Relaxed structures from a DFT study of gaseous SiH3(SMe); name: (methanethiolato)silane

They can include metastable forms and fragments. An ion may have rearranged or come apart. Learned potentials proposed many of the starting structures.

The neutral form of SiH3(SMe) (1 C, 6 H, 1 S and 1 Si atoms, singlet), relaxed in ωB97X-D3(BJ):
9
pbc="F F F"
Si 1.274 0.717 0.204
H 2.618 0.986 -0.354
H 0.515 1.984 0.353
H 1.389 0.09 1.545
C -1.28 -0.762 -0.271
S 0.3 -0.587 -1.154
H -1.778 0.202 -0.17
H -1.908 -1.424 -0.865
H -1.129 -1.207 0.713

The cation of SiH3(SMe) (1 C, 6 H, 1 S and 1 Si atoms, charge +1, doublet), relaxed in ωB97X-D3(BJ):
9
pbc="F F F"
Si 1.364 0.773 0.293
H 2.635 1.014 -0.4
H 0.449 1.924 0.396
H 1.43 -0.069 1.5
C -1.303 -0.753 -0.289
S 0.259 -0.565 -1.125
H -1.808 0.22 -0.301
H -1.894 -1.495 -0.823
H -1.133 -1.048 0.75

The anion of SiH3(SMe) (1 C, 6 H, 1 S and 1 Si atoms, charge -1, doublet), relaxed in ωB97X-D3(BJ):
9
pbc="F F F"
Si 1.629 0.869 -0.098
H 2.938 0.337 0.435
H 1.834 2.362 -0.025
H 0.684 0.615 1.053
C -2.027 -1.079 0.132
S 1.032 0.133 -1.904
H -2.858 -1.627 -0.296
H -1.193 -0.762 -0.487
H -2.039 -0.849 1.19
